Relaxed structures: Fm-3m DyH2(111) on P42/mnm CoGa3(100)

10 cells of DyH2(111) on 3 of CoGa3(100), with [1-21] along [001]; the film is strained by +1.1% and +0.4% in the plane and −0.1% along its normal. The learned potential PET-MAD placed the film on the substrate, for up to three pairs of terminations. DFT then relaxed up to 6 Å on each side of the interface, with the rest of the substrate held and the rest of the film rigid, and the same atoms of each slab alone.

The interface (24 Co, 40 Dy, 72 Ga and 80 H atoms), relaxed in r2SCAN+rVV10:
216
Lattice="0 6.3547 0 -18.4826 0 0 0 0 38.4" pbc="T T F"
Ga -15.454 3.172 7.31
Ga -9.293 3.172 7.31
Ga -3.133 3.172 7.31
Ga -15.225 0.029 7.487
Ga -9.064 0.029 7.487
Ga -2.903 0.029 7.487
Ga -17.555 1.476 8.463
Ga -11.394 1.476 8.463
Ga -5.233 1.476 8.463
Ga -17.564 4.862 8.456
Ga -11.403 4.862 8.456
Ga -5.242 4.862 8.456
Co -13.201 6.353 8.645
Co -7.04 6.353 8.645
Co -0.879 6.353 8.645
Ga -14.48 1.695 9.591
Ga -8.319 1.695 9.591
Ga -2.158 1.695 9.591
Ga -14.484 4.654 9.574
Ga -8.323 4.654 9.574
Ga -2.162 4.654 9.574
Co -16.393 3.175 9.725
Co -10.232 3.175 9.725
Co -4.072 3.175 9.725
Ga -12.355 3.181 10.635
Ga -6.194 3.181 10.635
Ga -0.033 3.181 10.635
Ga -12.347 6.352 10.711
Ga -6.186 6.352 10.711
Ga -0.025 6.352 10.711
Ga -16.352 1.645 11.587
Ga -10.191 1.645 11.587
Ga -4.03 1.645 11.587
Co -14.462 3.177 11.619
Co -8.301 3.177 11.619
Co -2.14 3.177 11.619
Ga -16.347 4.711 11.583
Ga -10.186 4.711 11.583
Ga -4.025 4.711 11.583
Co -17.527 0 12.791
Co -11.366 0 12.791
Co -5.205 0 12.791
Ga -13.255 1.55 12.814
Ga -7.094 1.55 12.814
Ga -0.933 1.55 12.814
Ga -13.255 4.804 12.814
Ga -7.094 4.804 12.814
Ga -0.933 4.804 12.814
Ga -15.402 0 13.747
Ga -9.241 0 13.747
Ga -3.08 0 13.747
Ga -15.402 3.177 13.747
Ga -9.241 3.177 13.747
Ga -3.08 3.177 13.747
Ga -11.358 4.785 14.64
Ga -17.519 1.557 14.688
Ga -11.385 1.564 14.697
Ga -5.193 1.561 14.667
Ga -5.196 4.813 14.715
Co -13.268 6.331 14.738
Co -0.95 6.344 14.725
Co -7.119 6.35 14.665
Ga -17.536 4.812 14.763
Ga -8.243 1.696 15.826
Ga -2.175 1.596 15.93
Co -16.312 3.16 15.916
Co -10.14 3.208 15.871
Co -4.005 3.174 15.881
Ga -8.276 4.738 15.898
Ga -2.151 4.725 15.922
Ga -14.486 1.558 15.969
Ga -14.509 4.739 15.969
Ga -6.056 0.017 16.721
Ga -18.289 0.104 16.815
Ga -12.263 3.27 16.794
Ga -12.059 6.268 16.783
Ga -18.39 3.039 16.941
Ga -6.042 3.036 16.929
Co -8.232 3.201 17.717
Co -2.156 3.17 17.714
Ga -10.11 1.732 17.806
Co -14.363 3.106 17.752
Ga -16.302 4.586 18.142
Ga -10.004 4.678 18.104
Ga -3.993 1.757 18.18
Ga -3.901 4.783 18.215
Ga -16.165 1.653 18.29
Ga -7.53 1.258 18.747
Ga -13.061 1.502 18.825
Ga -6.887 4.727 18.792
Ga -0.875 4.683 18.814
Co -11.241 0.084 18.935
Co -5.487 0.163 18.887
Ga -1.11 1.459 18.913
Ga -13.271 4.793 18.953
Co -17.729 6.35 19.061
H -10.447 0.37 20.336
H -17.652 0.451 20.581
H -12.183 3.749 20.779
H -4.74 3.699 20.774
H -15.887 3.755 20.834
H -2.87 0.541 20.857
H -14.026 0.654 20.907
Dy -10.314 2.608 20.923
H -1.048 3.84 20.871
Dy -2.887 2.658 21.044
Dy -6.571 2.611 21.137
Dy -17.705 2.71 21.127
H -8.466 3.652 21.109
Dy -15.802 5.84 21.12
Dy -8.445 5.788 21.121
Dy -14.055 2.779 21.239
Dy -4.737 5.823 21.222
Dy -12.244 5.88 21.355
Dy -1.049 5.961 21.387
H -8.618 1.535 21.856
H -15.905 1.633 21.932
H -10.314 4.778 21.92
H -6.644 0.511 21.966
H -4.675 1.649 21.972
H -12.117 1.667 21.979
H -1.04 1.698 22.005
H -6.603 4.672 21.965
H -17.67 4.791 22.005
H -2.884 4.783 21.973
H -14.033 4.811 22.061
H -10.292 2.674 23.321
H -6.632 2.649 23.378
H -17.695 2.697 23.39
H -2.905 2.688 23.394
H -15.837 5.845 23.408
H -8.462 5.782 23.36
H -14.002 2.673 23.468
H -4.759 5.832 23.489
H -1.064 5.849 23.555
H -12.148 5.851 23.56
Dy -15.867 1.598 24.176
Dy -12.137 1.641 24.206
Dy -8.491 1.58 24.167
Dy -4.725 1.626 24.204
Dy -1.048 1.641 24.214
Dy -17.673 4.803 24.206
Dy -14.017 4.795 24.247
Dy -10.302 4.773 24.189
Dy -6.61 4.768 24.215
Dy -2.918 4.778 24.229
H -10.306 0.547 24.913
H -17.697 0.57 24.938
H -14.001 0.574 24.92
H -6.614 0.55 24.904
H -2.904 0.564 24.92
H -15.854 3.723 24.918
H -8.454 3.699 24.881
H -4.77 3.733 24.905
H -12.153 3.751 24.923
H -1.047 3.756 24.915
H -15.849 1.618 26.415
H -12.153 1.618 26.415
H -8.456 1.618 26.415
H -4.76 1.618 26.415
H -1.063 1.618 26.415
H -17.698 4.796 26.415
H -14.001 4.796 26.415
H -10.305 4.796 26.415
H -6.608 4.796 26.415
H -2.911 4.796 26.415
Dy -17.696 0.561 27.155
Dy -14 0.561 27.155
Dy -10.303 0.561 27.155
Dy -6.607 0.561 27.155
Dy -2.91 0.561 27.155
Dy -15.848 3.739 27.155
Dy -12.151 3.739 27.155
Dy -8.455 3.739 27.155
Dy -4.758 3.739 27.155
Dy -1.062 3.739 27.155
H -17.698 2.686 27.923
H -14.002 2.686 27.923
H -10.305 2.686 27.923
H -6.609 2.686 27.923
H -2.912 2.686 27.923
H -15.85 5.864 27.923
H -12.153 5.864 27.923
H -8.457 5.864 27.923
H -4.76 5.864 27.923
H -1.064 5.864 27.923
H -17.702 0.564 29.447
H -14.005 0.564 29.447
H -10.309 0.564 29.447
H -6.612 0.564 29.447
H -2.916 0.564 29.447
H -15.853 3.742 29.447
H -12.157 3.742 29.447
H -8.46 3.742 29.447
H -4.764 3.742 29.447
H -1.067 3.742 29.447
Dy -17.697 2.686 30.113
Dy -14.001 2.686 30.113
Dy -10.304 2.686 30.113
Dy -6.607 2.686 30.113
Dy -2.911 2.686 30.113
Dy -15.849 5.863 30.113
Dy -12.152 5.863 30.113
Dy -8.456 5.863 30.113
Dy -4.759 5.863 30.113
Dy -1.063 5.863 30.113
H -15.847 1.637 31.034
H -12.151 1.637 31.034
H -8.454 1.637 31.034
H -4.758 1.637 31.034
H -1.061 1.637 31.034
H -17.696 4.814 31.034
H -13.999 4.814 31.034
H -10.303 4.814 31.034
H -6.606 4.814 31.034
H -2.909 4.814 31.034

The strained slab of Fm-3m DyH2(111) alone (40 Dy and 80 H atoms), relaxed in r2SCAN+rVV10:
120
Lattice="0 6.3547 0 -18.4826 0 0 0 0 24" pbc="T T F"
H -16.726 0.461 6.71
H -13.03 0.461 6.71
H -9.333 0.461 6.71
H -5.637 0.461 6.71
H -1.94 0.461 6.71
H -14.878 3.639 6.71
H -11.181 3.639 6.71
H -7.485 3.639 6.71
H -3.788 3.639 6.71
H -0.092 3.639 6.71
Dy -16.727 2.582 7.645
Dy -13.03 2.582 7.645
Dy -9.333 2.582 7.645
Dy -5.637 2.582 7.645
Dy -1.94 2.582 7.645
Dy -14.878 5.76 7.645
Dy -11.182 5.76 7.645
Dy -7.485 5.76 7.645
Dy -3.789 5.76 7.645
Dy -0.092 5.76 7.645
H -14.878 1.529 8.254
H -11.182 1.529 8.254
H -7.485 1.529 8.254
H -3.789 1.529 8.254
H -0.092 1.529 8.254
H -16.727 4.707 8.254
H -13.03 4.707 8.254
H -9.334 4.707 8.254
H -5.637 4.707 8.254
H -1.941 4.707 8.254
H -16.729 2.587 9.79
H -13.032 2.587 9.79
H -9.336 2.587 9.79
H -5.639 2.587 9.79
H -1.943 2.587 9.79
H -14.88 5.764 9.79
H -11.184 5.764 9.79
H -7.487 5.764 9.79
H -3.791 5.764 9.79
H -0.095 5.764 9.79
Dy -14.881 1.534 10.523
Dy -11.185 1.534 10.523
Dy -7.488 1.534 10.523
Dy -3.792 1.534 10.523
Dy -0.095 1.534 10.523
Dy -16.73 4.711 10.523
Dy -13.033 4.711 10.523
Dy -9.336 4.711 10.523
Dy -5.64 4.711 10.523
Dy -1.943 4.711 10.523
H -16.729 0.479 11.28
H -13.033 0.479 11.28
H -9.336 0.479 11.28
H -5.64 0.479 11.28
H -1.943 0.479 11.28
H -14.881 3.656 11.28
H -11.185 3.656 11.28
H -7.488 3.656 11.28
H -3.792 3.656 11.28
H -0.095 3.656 11.28
H -14.884 1.537 12.753
H -11.188 1.537 12.753
H -7.492 1.537 12.753
H -3.795 1.537 12.753
H -0.098 1.537 12.753
H -16.733 4.715 12.753
H -13.036 4.715 12.753
H -9.34 4.715 12.753
H -5.643 4.715 12.753
H -1.947 4.715 12.753
Dy -16.732 0.48 13.493
Dy -13.035 0.48 13.493
Dy -9.338 0.48 13.493
Dy -5.642 0.48 13.493
Dy -1.945 0.48 13.493
Dy -14.883 3.658 13.493
Dy -11.187 3.658 13.493
Dy -7.49 3.658 13.493
Dy -3.794 3.658 13.493
Dy -0.097 3.658 13.493
H -16.733 2.605 14.261
H -13.037 2.605 14.261
H -9.34 2.605 14.261
H -5.644 2.605 14.261
H -1.947 2.605 14.261
H -14.885 5.782 14.261
H -11.188 5.782 14.261
H -7.492 5.782 14.261
H -3.796 5.782 14.261
H -0.099 5.782 14.261
H -16.737 0.483 15.784
H -13.04 0.483 15.784
H -9.344 0.483 15.784
H -5.647 0.483 15.784
H -1.951 0.483 15.784
H -14.889 3.66 15.784
H -11.192 3.66 15.784
H -7.495 3.66 15.784
H -3.799 3.66 15.784
H -0.102 3.66 15.784
Dy -16.732 2.605 16.451
Dy -13.036 2.605 16.451
Dy -9.339 2.605 16.451
Dy -5.643 2.605 16.451
Dy -1.946 2.605 16.451
Dy -14.884 5.782 16.451
Dy -11.187 5.782 16.451
Dy -7.491 5.782 16.451
Dy -3.794 5.782 16.451
Dy -0.098 5.782 16.451
H -14.882 1.555 17.372
H -11.186 1.555 17.372
H -7.489 1.555 17.372
H -3.793 1.555 17.372
H -0.096 1.555 17.372
H -16.731 4.733 17.372
H -13.034 4.733 17.372
H -9.338 4.733 17.372
H -5.641 4.733 17.372
H -1.945 4.733 17.372

The interface (24 Co, 40 Dy, 72 Ga and 80 H atoms), relaxed in r2SCAN+rVV10:
216
Lattice="0 6.3547 0 -18.4826 0 0 0 0 38.4" pbc="T T F"
Ga -17.554 1.575 7.468
Ga -11.393 1.575 7.468
Ga -5.232 1.575 7.468
Ga -17.554 4.783 7.468
Ga -11.393 4.783 7.468
Ga -5.233 4.783 7.468
Co -13.058 0.004 7.569
Co -6.897 0.004 7.569
Co -0.736 0.004 7.569
Ga -14.587 1.667 8.221
Ga -8.426 1.667 8.221
Ga -2.265 1.667 8.221
Ga -14.588 4.695 8.223
Ga -8.427 4.695 8.223
Ga -2.267 4.695 8.223
Co -16.389 3.179 8.679
Co -10.228 3.179 8.679
Co -4.067 3.179 8.679
Ga -12.405 3.181 9.567
Ga -6.244 3.181 9.567
Ga -0.083 3.181 9.567
Ga -12.401 0 9.658
Ga -6.24 0 9.658
Ga -0.079 0 9.658
Ga -16.302 1.614 10.499
Ga -10.141 1.614 10.499
Ga -3.98 1.614 10.499
Ga -16.297 4.742 10.499
Ga -10.136 4.742 10.499
Ga -3.975 4.742 10.499
Co -14.475 3.176 10.55
Co -8.314 3.176 10.55
Co -2.153 3.176 10.55
Co -17.517 0 11.727
Co -11.356 0 11.727
Co -5.195 0 11.727
Ga -13.285 1.536 11.721
Ga -7.124 1.536 11.721
Ga -0.964 1.536 11.721
Ga -13.286 4.819 11.718
Ga -7.125 4.819 11.718
Ga -0.964 4.819 11.718
Ga -15.402 0 12.663
Ga -9.241 0 12.663
Ga -3.08 0 12.663
Ga -15.402 3.177 12.663
Ga -9.241 3.177 12.663
Ga -3.08 3.177 12.663
Co -0.95 0.004 13.643
Ga -17.535 1.533 13.61
Ga -11.365 1.516 13.628
Ga -5.218 1.505 13.648
Ga -11.374 4.815 13.615
Ga -5.215 4.813 13.607
Ga -17.526 4.859 13.646
Co -7.118 6.338 13.645
Co -13.273 6.354 13.625
Ga -8.318 1.605 14.826
Ga -2.15 1.633 14.803
Ga -14.434 1.657 14.784
Co -16.345 3.182 14.776
Co -10.186 3.167 14.801
Co -4.024 3.176 14.795
Ga -14.469 4.737 14.805
Ga -8.288 4.686 14.817
Ga -2.101 4.685 14.781
Ga -18.445 3.199 15.724
Ga -0.08 0.084 15.841
Ga -12.284 3.156 15.754
Ga -6.129 3.171 15.754
Ga -12.328 6.333 15.773
Ga -6.203 6.283 15.815
Co -8.242 3.142 16.611
Co -14.404 3.196 16.578
Co -2.07 3.154 16.598
Ga -16.361 1.747 16.736
Ga -3.997 4.663 16.747
Ga -10.161 4.618 16.813
Ga -3.95 1.717 16.904
Ga -16.25 4.704 16.91
Ga -10.121 1.685 16.958
Co -17.521 0.065 17.884
Ga -6.942 1.549 17.889
Ga -0.614 4.686 17.896
Co -11.439 6.314 17.88
Co -5.202 6.331 17.881
Ga -13.115 1.593 17.955
Ga -13.23 4.788 17.997
Ga -0.935 1.504 18.242
Ga -6.891 4.719 18.271
Ga -3.051 6.263 18.736
Ga -15.459 0.48 18.828
Ga -2.67 3.556 18.839
Ga -8.745 3.111 18.949
Ga -15.089 3.162 18.868
Ga -9.411 6.042 18.901
H -12.003 2.725 20.527
H -4.702 2.713 20.624
Dy -11.976 4.852 20.837
Dy -6.545 1.645 20.94
Dy -17.528 1.749 20.88
Dy -4.648 4.836 20.897
Dy -0.969 4.984 20.906
H -6.5 5.893 20.88
H -17.567 5.992 20.936
H -0.93 2.824 20.977
H -13.824 5.922 20.972
Dy -10.19 1.65 21.06
Dy -13.865 1.693 21.079
Dy -2.815 1.743 21.08
Dy -15.712 4.918 21.09
Dy -8.284 4.809 21.238
H -10.178 5.878 21.414
H -2.821 5.928 21.498
H -17.618 3.891 21.703
H -15.715 0.614 21.819
H -12.031 0.681 21.789
H -4.713 0.676 21.773
H -0.886 0.717 21.752
H -10.277 3.746 21.823
H -13.737 3.839 21.798
H -6.385 3.786 21.809
H -2.868 3.783 21.849
H -8.297 0.546 21.85
H -15.707 2.773 21.928
H -8.321 2.669 22.008
H -17.594 1.692 23.166
H -6.459 1.678 23.233
H -12.022 4.887 23.196
H -4.646 4.884 23.206
H -0.935 4.882 23.202
H -13.85 1.692 23.305
H -10.201 1.666 23.274
H -2.778 1.702 23.283
H -15.714 4.909 23.284
H -8.329 4.88 23.409
Dy -4.652 0.634 24.044
Dy -0.909 0.646 24.041
Dy -17.583 3.818 24.019
Dy -13.851 3.832 24.045
Dy -2.79 3.838 24.05
Dy -12.026 0.628 24.056
Dy -15.736 0.668 24.056
Dy -8.312 0.676 24.07
Dy -10.213 3.816 24.066
Dy -6.451 3.807 24.066
H -15.722 2.789 24.749
H -12.037 2.754 24.737
H -4.613 2.758 24.731
H -0.938 2.771 24.724
H -17.565 5.934 24.721
H -10.166 5.944 24.736
H -6.485 5.938 24.733
H -13.892 5.955 24.73
H -2.775 5.962 24.728
H -8.333 2.785 24.767
H -15.722 0.651 26.242
H -12.026 0.651 26.242
H -8.329 0.651 26.242
H -4.633 0.651 26.242
H -0.936 0.651 26.242
H -17.571 3.828 26.242
H -13.874 3.828 26.242
H -10.178 3.828 26.242
H -6.481 3.828 26.242
H -2.785 3.828 26.242
Dy -15.721 2.771 26.981
Dy -12.025 2.771 26.981
Dy -8.328 2.771 26.981
Dy -4.632 2.771 26.981
Dy -0.935 2.771 26.981
Dy -17.569 5.948 26.981
Dy -13.873 5.948 26.981
Dy -10.176 5.948 26.981
Dy -6.48 5.948 26.981
Dy -2.783 5.948 26.981
H -17.571 1.719 27.75
H -13.875 1.719 27.75
H -10.178 1.719 27.75
H -6.482 1.719 27.75
H -2.785 1.719 27.75
H -15.723 4.896 27.75
H -12.027 4.896 27.75
H -8.33 4.896 27.75
H -4.633 4.896 27.75
H -0.937 4.896 27.75
H -15.726 2.774 29.273
H -12.03 2.774 29.273
H -8.334 2.774 29.273
H -4.637 2.774 29.273
H -0.94 2.774 29.273
H -17.575 5.951 29.273
H -13.878 5.951 29.273
H -10.182 5.951 29.273
H -6.485 5.951 29.273
H -2.789 5.951 29.273
Dy -17.57 1.719 29.939
Dy -13.874 1.719 29.939
Dy -10.177 1.719 29.939
Dy -6.481 1.719 29.939
Dy -2.784 1.719 29.939
Dy -15.722 4.896 29.939
Dy -12.025 4.896 29.939
Dy -8.329 4.896 29.939
Dy -4.632 4.896 29.939
Dy -0.936 4.896 29.939
H -15.72 0.669 30.86
H -12.024 0.669 30.86
H -8.327 0.669 30.86
H -4.631 0.669 30.86
H -0.934 0.669 30.86
H -17.569 3.846 30.86
H -13.872 3.846 30.86
H -10.176 3.846 30.86
H -6.479 3.846 30.86
H -2.783 3.846 30.86

The interface (24 Co, 40 Dy, 72 Ga and 80 H atoms), relaxed in r2SCAN+rVV10:
216
Lattice="0 6.3547 0 -18.4826 0 0 0 0 38.4" pbc="T T F"
Ga -15.263 0.008 7.254
Ga -9.102 0.008 7.254
Ga -2.941 0.008 7.254
Ga -17.51 1.493 8.171
Ga -11.349 1.493 8.171
Ga -5.188 1.493 8.171
Ga -17.516 4.848 8.169
Ga -11.355 4.848 8.169
Ga -5.194 4.848 8.169
Co -13.177 6.353 8.3
Co -7.016 6.353 8.3
Co -0.855 6.353 8.3
Ga -14.506 1.74 9.157
Ga -8.345 1.74 9.157
Ga -2.184 1.74 9.157
Ga -14.509 4.611 9.15
Ga -8.348 4.611 9.15
Ga -2.187 4.611 9.15
Co -16.402 3.175 9.431
Co -10.242 3.175 9.431
Co -4.081 3.175 9.431
Ga -12.366 3.18 10.31
Ga -6.205 3.18 10.31
Ga -0.045 3.18 10.31
Ga -12.383 6.354 10.387
Ga -6.222 6.354 10.387
Ga -0.061 6.354 10.387
Ga -16.337 1.627 11.257
Ga -10.176 1.627 11.257
Ga -4.015 1.627 11.257
Co -14.463 3.177 11.278
Co -8.302 3.177 11.278
Co -2.141 3.177 11.278
Ga -16.332 4.729 11.253
Ga -10.171 4.729 11.253
Ga -4.01 4.729 11.253
Co -17.523 0 12.475
Co -11.363 0 12.475
Co -5.202 0 12.475
Ga -13.283 1.537 12.466
Ga -7.122 1.537 12.466
Ga -0.961 1.537 12.466
Ga -13.284 4.819 12.464
Ga -7.123 4.819 12.464
Ga -0.963 4.819 12.464
Ga -15.402 0 13.403
Ga -9.241 0 13.403
Ga -3.08 0 13.403
Ga -15.402 3.177 13.403
Ga -9.241 3.177 13.403
Ga -3.08 3.177 13.403
Co -13.279 0.002 14.325
Ga -11.363 1.529 14.331
Ga -11.357 4.837 14.339
Ga -5.199 1.501 14.437
Ga -17.565 1.56 14.361
Ga -17.536 4.83 14.375
Ga -5.25 4.819 14.434
Co -7.123 6.353 14.408
Co -0.932 6.35 14.394
Ga -14.516 1.594 15.518
Ga -8.308 1.642 15.542
Co -16.366 3.192 15.527
Co -10.17 3.177 15.502
Ga -2.014 4.588 15.541
Ga -14.519 4.779 15.504
Co -4.01 3.182 15.553
Ga -8.217 4.645 15.562
Ga -2.372 1.357 15.782
Ga -12.318 3.189 16.303
Ga -12.317 0.008 16.431
Ga -18.376 0.043 16.531
Ga -18.439 3.144 16.547
Ga -6.306 0.08 16.662
Ga -6.016 3.063 16.713
Ga -3.938 5.271 17.033
Co -14.37 3.211 17.204
Co -8.284 3.125 17.354
Co -2.097 3.081 17.483
Ga -10.231 4.573 17.522
Ga -16.257 1.702 17.639
Ga -10.227 1.812 17.627
Ga -16.23 4.743 17.664
Ga -3.833 1.548 18.146
Co -11.47 0.045 18.528
Ga -13.263 1.512 18.495
Co -17.566 0.029 18.714
Ga -0.781 1.572 18.697
Ga -7.16 4.596 18.718
Ga -13.021 4.667 18.662
Ga -0.928 4.72 18.705
Ga -7.231 1.498 18.786
Co -5.346 6.173 18.847
Ga -3.699 4.021 19.148
Ga -9.248 6.241 19.14
Ga -14.969 3.237 19.447
H -16.847 0.283 20.195
H -5.472 0.358 20.36
H -2.017 0.571 20.727
H -11.194 3.555 20.7
H -0.18 3.688 20.674
H -7.441 3.738 20.826
Dy -9.268 2.545 20.97
Dy -14.93 5.722 21.113
Dy -5.594 2.665 21.16
Dy -2.035 2.709 21.206
Dy -11.245 5.672 21.231
Dy -16.894 2.505 21.287
Dy -0.195 5.833 21.262
Dy -7.428 5.882 21.317
Dy -13.007 2.525 21.377
Dy -3.752 5.791 21.363
H -13.105 0.38 21.554
H -9.319 0.51 21.867
H -9.305 4.619 21.919
H -16.813 4.704 21.921
H -15.049 1.406 21.952
H -11.159 1.54 21.952
H -3.83 1.53 21.955
H -7.377 1.644 21.965
H -0.229 1.552 22.009
H -13.019 4.623 22.016
H -5.682 4.758 22.007
H -1.905 4.782 22.042
H -3.792 3.693 22.325
H -14.92 3.539 22.605
H -9.331 2.588 23.358
H -5.679 2.625 23.412
H -14.888 5.796 23.382
H -13.016 2.51 23.546
H -16.83 2.571 23.485
H -1.954 2.592 23.47
H -11.218 5.763 23.482
H -7.513 5.757 23.503
H -3.806 5.811 23.543
H -0.113 5.761 23.507
Dy -11.155 1.543 24.241
Dy -0.141 1.527 24.227
Dy -14.955 1.551 24.203
Dy -7.475 1.554 24.209
Dy -3.828 1.55 24.206
Dy -16.737 4.717 24.181
Dy -13.08 4.679 24.239
Dy -9.361 4.662 24.219
Dy -5.652 4.736 24.231
Dy -1.95 4.717 24.246
H -16.757 0.474 24.938
H -13.06 0.468 24.908
H -9.327 0.459 24.92
H -1.991 0.489 24.942
H -11.213 3.652 24.93
H -7.494 3.663 24.919
H -0.109 3.659 24.937
H -5.657 0.494 24.954
H -14.92 3.649 24.99
H -3.81 3.667 24.963
H -14.901 1.539 26.429
H -11.205 1.539 26.429
H -7.508 1.539 26.429
H -3.812 1.539 26.429
H -0.115 1.539 26.429
H -16.75 4.717 26.429
H -13.053 4.717 26.429
H -9.357 4.717 26.429
H -5.66 4.717 26.429
H -1.964 4.717 26.429
Dy -16.748 0.482 27.169
Dy -13.052 0.482 27.169
Dy -9.355 0.482 27.169
Dy -5.659 0.482 27.169
Dy -1.962 0.482 27.169
Dy -14.9 3.659 27.169
Dy -11.204 3.659 27.169
Dy -7.507 3.659 27.169
Dy -3.811 3.659 27.169
Dy -0.114 3.659 27.169
H -16.75 2.607 27.937
H -13.054 2.607 27.937
H -9.357 2.607 27.937
H -5.661 2.607 27.937
H -1.964 2.607 27.937
H -14.902 5.784 27.937
H -11.205 5.784 27.937
H -7.509 5.784 27.937
H -3.812 5.784 27.937
H -0.116 5.784 27.937
H -16.754 0.485 29.46
H -13.057 0.485 29.46
H -9.361 0.485 29.46
H -5.664 0.485 29.46
H -1.968 0.485 29.46
H -14.905 3.662 29.46
H -11.209 3.662 29.46
H -7.512 3.662 29.46
H -3.816 3.662 29.46
H -0.119 3.662 29.46
Dy -16.749 2.607 30.127
Dy -13.053 2.607 30.127
Dy -9.356 2.607 30.127
Dy -5.66 2.607 30.127
Dy -1.963 2.607 30.127
Dy -14.901 5.784 30.127
Dy -11.204 5.784 30.127
Dy -7.508 5.784 30.127
Dy -3.811 5.784 30.127
Dy -0.115 5.784 30.127
H -14.899 1.557 31.048
H -11.203 1.557 31.048
H -7.506 1.557 31.048
H -3.81 1.557 31.048
H -0.113 1.557 31.048
H -16.748 4.735 31.048
H -13.051 4.735 31.048
H -9.355 4.735 31.048
H -5.658 4.735 31.048
H -1.962 4.735 31.048
